Relaxed crystal structures

NpF3 (P63/mmc), relaxed in r2SCAN+rVV10:
{"group": "P6_3/mmc", "cell": {"a": 4.106, "c": 7.231}, "sites": [["Np", "2c", "1/3", "2/3", 0.25], ["F", "2b", 0, 0, 0.25], ["F", "4f", "1/3", "2/3", 0.5804]]}

LaF3 (P63/mmc), relaxed in r2SCAN+rVV10:
{"group": "P6_3/mmc", "cell": {"a": 4.142, "c": 7.313}, "sites": [["La", "2c", "1/3", "2/3", 0.25], ["F", "2b", 0, 0, 0.25], ["F", "4f", "1/3", "2/3", 0.5804]]}

NpOF2 (P63/mmc), relaxed in r2SCAN+rVV10:
{"group": "P6_3/mmc", "cell": {"a": 3.887, "c": 7.264}, "sites": [["Np", "2c", "1/3", "2/3", 0.25], ["O", "2b", 0, 0, 0.25], ["F", "4f", "1/3", "2/3", 0.5762]]}

CaNpF6 (P-6m2), relaxed in r2SCAN+rVV10:
{"group": "P-6m2", "cell": {"a": 3.988, "c": 7.049}, "sites": [["Ca", "1c", "1/3", "2/3", 0], ["Np", "1f", "2/3", "1/3", 0.5], ["F", "1a", 0, 0, 0], ["F", "1b", 0, 0, 0.5], ["F", "2h", "1/3", "2/3", 0.3396], ["F", "2i", "2/3", "1/3", 0.1945]]}

PuOF2 (P63/mmc), relaxed in r2SCAN+rVV10:
{"group": "P6_3/mmc", "cell": {"a": 3.883, "c": 7.197}, "sites": [["Pu", "2c", "1/3", "2/3", 0.25], ["O", "2b", 0, 0, 0.25], ["F", "4f", "1/3", "2/3", 0.5755]]}

UOF2 (P63/mmc), relaxed in r2SCAN+rVV10:
{"group": "P6_3/mmc", "cell": {"a": 3.931, "c": 7.298}, "sites": [["U", "2c", "1/3", "2/3", 0.25], ["O", "2b", 0, 0, 0.25], ["F", "4f", "1/3", "2/3", 0.5742]]}

NpOF2 (P63mc), relaxed in r2SCAN+rVV10:
{"group": "P6_3mc", "cell": {"a": 3.883, "c": 7.277}, "sites": [["Np", "2b", "1/3", "2/3", 0], ["O", "2a", 0, 0, 0.0132], ["F", "2b", "1/3", "2/3", 0.3344], ["F", "2b", "1/3", "2/3", 0.6815]]}

CeOF2 (P63/mmc), relaxed in r2SCAN+rVV10:
{"group": "P6_3/mmc", "cell": {"a": 3.881, "c": 7.3}, "sites": [["Ce", "2c", "1/3", "2/3", 0.25], ["O", "2b", 0, 0, 0.25], ["F", "4f", "1/3", "2/3", 0.5764]]}

UNpO2F4 (Pmc21), relaxed in r2SCAN+rVV10:
{"group": "Pmc2_1", "cell": {"a": 3.891, "b": 6.75, "c": 7.311}, "sites": [["U", "2a", 0, 0.3286, 0.25], ["Np", "2b", 0.5, 0.8316, 0.2477], ["O", "2a", 0, 1.0021, 0.2638], ["O", "2b", 0.5, 0.499, 0.2516], ["F", "2a", 0, 0.326, 0.5838], ["F", "2a", 0, 0.3369, 0.9312], ["F", "2b", 0.5, 0.8385, 0.5801], ["F", "2b", 0.5, 0.8304, 0.9274]]}

Na2NpF6 (P321), relaxed in r2SCAN+rVV10:
{"group": "P321", "cell": {"a": 5.88, "c": 3.677}, "sites": [["Np", "1a", 0, 0, 0], ["Na", "2d", "1/3", "2/3", 0.5417], ["F", "3e", 0.621, 0, 0], ["F", "3f", 0.2508, 0, 0.5]]}

UOF2 (Cmcm), relaxed in r2SCAN+rVV10:
{"group": "Cmcm", "cell": {"a": 4.03, "b": 6.652, "c": 7.295}, "sites": [["U", "4c", 0, 0.1704, 0.25], ["O", "4c", 0, 0.4856, 0.25], ["F", "8f", 0, 0.1719, 0.5744]]}

PuOF2 (Cmc21), relaxed in r2SCAN+rVV10:
{"group": "Cmc2_1", "cell": {"a": 3.916, "b": 6.643, "c": 7.24}, "sites": [["Pu", "4a", 0, 0.3379, 0.25], ["O", "4a", 0, 0.005, 0.2576], ["F", "4a", 0, 0.3315, 0.5819], ["F", "4a", 0, 0.3331, 0.9304]]}

UOF2 (Cmcm), relaxed in r2SCAN:
{"group": "Cmcm", "cell": {"a": 4.05, "b": 6.664, "c": 7.329}, "sites": [["U", "4c", 0, 0.1708, 0.25], ["O", "4c", 0, 0.4846, 0.25], ["F", "8f", 0, 0.1722, 0.5741]]}
